Relaxed structures from a DFT study of the reaction CH3* + H* → CH4(g) (recombinative desorption) at two neighbouring atoms of a step's edge (Ge-CH3 and Ge-H) on otherwise H-covered Si(001)-2×1 with unrebonded SB steps

They can include metastable forms and reference structures, such as a clean host or a free molecule. Learned potentials proposed many of the starting structures, and made any amorphous part.

A slab (CGe2H102Si202), relaxed in r2SCAN+rVV10 with the first 128 atoms held:
307
Lattice="15.3748 0 0 0 30.7495 0 0 0 25" pbc="T T F"
H 1.922 0.789 6
H 5.766 0.789 6
H 9.609 0.789 6
H 13.453 0.789 6
H 1.922 3.055 6
H 5.766 3.055 6
H 9.609 3.055 6
H 13.453 3.055 6
H 1.922 4.633 6
H 5.766 4.633 6
H 9.609 4.633 6
H 13.453 4.633 6
H 1.922 6.899 6
H 5.766 6.899 6
H 9.609 6.899 6
H 13.453 6.899 6
H 1.922 8.476 6
H 5.766 8.476 6
H 9.609 8.476 6
H 13.453 8.476 6
H 1.922 10.742 6
H 5.766 10.742 6
H 9.609 10.742 6
H 13.453 10.742 6
H 1.922 12.32 6
H 5.766 12.32 6
H 9.609 12.32 6
H 13.453 12.32 6
H 1.922 14.586 6
H 5.766 14.586 6
H 9.609 14.586 6
H 13.453 14.586 6
H 1.922 16.164 6
H 5.766 16.164 6
H 9.609 16.164 6
H 13.453 16.164 6
H 1.922 18.43 6
H 5.766 18.43 6
H 9.609 18.43 6
H 13.453 18.43 6
H 1.922 20.007 6
H 5.766 20.007 6
H 9.609 20.007 6
H 13.453 20.007 6
H 1.922 22.273 6
H 5.766 22.273 6
H 9.609 22.273 6
H 13.453 22.273 6
H 1.922 23.851 6
H 5.766 23.851 6
H 9.609 23.851 6
H 13.453 23.851 6
H 1.922 26.117 6
H 5.766 26.117 6
H 9.609 26.117 6
H 13.453 26.117 6
H 1.922 27.695 6
H 5.766 27.695 6
H 9.609 27.695 6
H 13.453 27.695 6
H 1.922 29.961 6
H 5.766 29.961 6
H 9.609 29.961 6
H 13.453 29.961 6
Si 1.922 1.922 6.968
Si 5.766 1.922 6.968
Si 9.609 1.922 6.968
Si 13.453 1.922 6.968
Si 1.922 5.766 6.968
Si 5.766 5.766 6.968
Si 9.609 5.766 6.968
Si 13.453 5.766 6.968
Si 1.922 9.609 6.968
Si 5.766 9.609 6.968
Si 9.609 9.609 6.968
Si 13.453 9.609 6.968
Si 1.922 13.453 6.968
Si 5.766 13.453 6.968
Si 9.609 13.453 6.968
Si 13.453 13.453 6.968
Si 1.922 17.297 6.968
Si 5.766 17.297 6.968
Si 9.609 17.297 6.968
Si 13.453 17.297 6.968
Si 1.922 21.14 6.968
Si 5.766 21.14 6.968
Si 9.609 21.14 6.968
Si 13.453 21.14 6.968
Si 1.922 24.984 6.968
Si 5.766 24.984 6.968
Si 9.609 24.984 6.968
Si 13.453 24.984 6.968
Si 1.922 28.828 6.968
Si 5.766 28.828 6.968
Si 9.609 28.828 6.968
Si 13.453 28.828 6.968
Si 0 1.922 8.327
Si 3.844 1.922 8.327
Si 7.687 1.922 8.327
Si 11.531 1.922 8.327
Si 0 5.766 8.327
Si 3.844 5.766 8.327
Si 7.687 5.766 8.327
Si 11.531 5.766 8.327
Si 0 9.609 8.327
Si 3.844 9.609 8.327
Si 7.687 9.609 8.327
Si 11.531 9.609 8.327
Si 0 13.453 8.327
Si 3.844 13.453 8.327
Si 7.687 13.453 8.327
Si 11.531 13.453 8.327
Si 0 17.297 8.327
Si 3.844 17.297 8.327
Si 7.687 17.297 8.327
Si 11.531 17.297 8.327
Si 0 21.14 8.327
Si 3.844 21.14 8.327
Si 7.687 21.14 8.327
Si 11.531 21.14 8.327
Si 0 24.984 8.327
Si 3.844 24.984 8.327
Si 7.687 24.984 8.327
Si 11.531 24.984 8.327
Si 0 28.828 8.327
Si 3.844 28.828 8.327
Si 7.687 28.828 8.327
Si 11.531 28.828 8.327
Si 0 0.002 9.624
Si 3.844 0.002 9.624
Si 7.688 0.002 9.624
Si 11.531 0.002 9.624
Si 0 7.686 9.624
Si 3.844 7.686 9.624
Si 7.688 7.686 9.625
Si 11.53 7.686 9.625
Si 0 3.844 9.746
Si 3.843 3.844 9.746
Si 7.689 3.844 9.746
Si 11.53 3.844 9.746
Si 3.859 11.512 9.712
Si 7.67 11.514 9.715
Si 11.547 11.514 9.715
Si 15.36 11.513 9.712
Si 3.861 15.374 9.683
Si 7.665 15.369 9.689
Si 11.552 15.37 9.688
Si 15.357 15.373 9.683
Si 3.878 19.218 9.683
Si 7.654 19.217 9.685
Si 11.564 19.217 9.684
Si 15.34 19.218 9.683
Si 3.864 23.065 9.686
Si 7.667 23.065 9.686
Si 11.552 23.065 9.686
Si 15.355 23.065 9.686
Si 3.861 26.923 9.714
Si 7.67 26.923 9.714
Si 11.548 26.923 9.714
Si 15.358 26.923 9.714
Si 1.922 0.021 10.932
Si 5.766 0.006 10.932
Si 9.609 0.021 10.932
Si 13.453 0.007 10.932
Si 1.922 7.666 10.932
Si 5.766 7.68 10.933
Si 9.609 7.667 10.934
Si 13.453 7.68 10.932
Si 1.922 15.33 10.992
Si 9.609 15.323 10.997
Si 1.922 19.218 10.954
Si 9.609 19.211 10.96
Si 1.922 23.109 10.995
Si 9.609 23.108 10.993
Si 1.922 11.442 11.051
Si 9.609 11.441 11.053
Si 5.762 11.514 11.136
Si 13.456 11.513 11.135
Si 5.761 15.387 11.099
Si 13.456 15.388 11.099
Si 5.766 19.215 11.128
Si 13.452 19.216 11.127
Si 5.765 23.051 11.099
Si 13.453 23.051 11.099
Si 5.765 26.919 11.14
Si 13.453 26.919 11.14
Si 1.922 26.994 11.052
Si 9.609 26.994 11.051
Si 1.922 3.844 11.153
Si 5.766 3.844 11.152
Si 9.609 3.845 11.155
Si 13.452 3.844 11.152
Si 1.923 13.384 12.328
Si 9.606 13.369 12.342
Si 1.922 17.287 12.269
Si 9.608 17.275 12.279
Si 9.609 21.15 12.267
Si 1.922 21.15 12.268
Si 1.922 25.055 12.334
Si 9.609 25.054 12.332
Si 1.922 1.831 12.416
Si 5.766 1.825 12.411
Si 9.609 1.831 12.416
Si 13.453 1.826 12.411
Si 1.922 5.856 12.416
Si 5.766 5.863 12.412
Si 9.609 5.858 12.419
Si 13.452 5.863 12.413
Si 1.922 9.487 12.399
Si 5.765 9.502 12.406
Si 9.608 9.489 12.4
Si 13.455 9.502 12.406
Si 1.922 28.949 12.399
Si 5.766 28.935 12.407
Si 9.609 28.949 12.399
Si 13.453 28.935 12.407
Si 5.734 13.474 12.487
Si 13.487 13.472 12.486
Si 5.766 17.29 12.528
Si 13.452 17.291 12.528
Si 5.765 21.142 12.522
Si 13.453 21.143 12.522
Si 5.765 24.956 12.495
Si 13.453 24.956 12.495
Si -0.001 1.21 13.629
Si 3.845 1.21 13.628
Si 7.687 1.21 13.629
Si 11.532 1.21 13.629
Si 0 6.477 13.629
Si 3.844 6.477 13.629
Si 7.686 6.482 13.631
Si 11.532 6.482 13.631
Si 0.001 8.889 13.624
Si 3.843 8.889 13.624
Si 7.687 8.896 13.625
Si 11.532 8.896 13.624
Si 0 29.548 13.624
Si 3.843 29.548 13.624
Si 7.688 29.548 13.624
Si 11.531 29.548 13.624
Si 0.086 13.478 13.77
Si 3.76 13.478 13.77
Ge 7.735 13.494 13.792
Ge 11.482 13.505 13.784
Si 0.112 17.297 13.764
Si 3.732 17.297 13.764
Si 7.797 17.303 13.772
Si 11.42 17.304 13.769
Si 0.111 21.139 13.762
Si 3.733 21.139 13.762
Si 7.798 21.149 13.76
Si 11.42 21.147 13.76
Si 0.071 24.957 13.768
Si 3.773 24.957 13.768
Si 7.759 24.962 13.767
Si 11.46 24.962 13.767
H 0.103 12.258 14.638
H 3.742 12.259 14.639
H 0.087 26.174 14.64
H 3.756 26.174 14.64
H 7.775 26.183 14.634
H 11.443 26.181 14.635
H 3.847 1.738 15.025
H 7.684 1.738 15.025
H 11.534 1.738 15.025
H 15.372 1.738 15.025
H 3.847 5.949 15.025
H 15.372 5.949 15.026
H 7.683 5.953 15.027
H 11.535 5.956 15.028
H 0.007 9.419 15.019
H 3.836 9.418 15.019
H 7.692 9.427 15.02
H 11.529 9.431 15.017
Si 0.717 15.387 14.999
Si 3.127 15.387 14.999
Si 8.407 15.415 15.046
Si 10.805 15.419 15.047
Si 0.718 19.219 14.98
Si 3.125 19.219 14.981
Si 8.405 19.232 14.981
Si 10.811 19.23 14.982
Si 0.716 23.05 14.996
Si 3.127 23.05 14.996
Si 8.404 23.058 14.996
Si 10.814 23.056 14.996
H 0.008 29.018 15.019
H 3.836 29.018 15.019
H 7.695 29.018 15.019
H 11.523 29.018 15.019
H 9.672 11.459 15.657
H 0.176 15.402 16.39
H 3.665 15.403 16.391
H 7.861 15.449 16.434
H 11.359 15.454 16.432
H 0.181 19.22 16.374
H 3.662 19.22 16.374
H 7.868 19.232 16.374
H 11.349 19.23 16.374
H 0.18 23.031 16.389
H 3.663 23.031 16.389
H 7.866 23.035 16.389
H 11.352 23.035 16.389
C 9.426 11.688 16.693
H 8.344 11.686 16.813
H 9.818 12.671 16.95
H 9.871 10.938 17.344
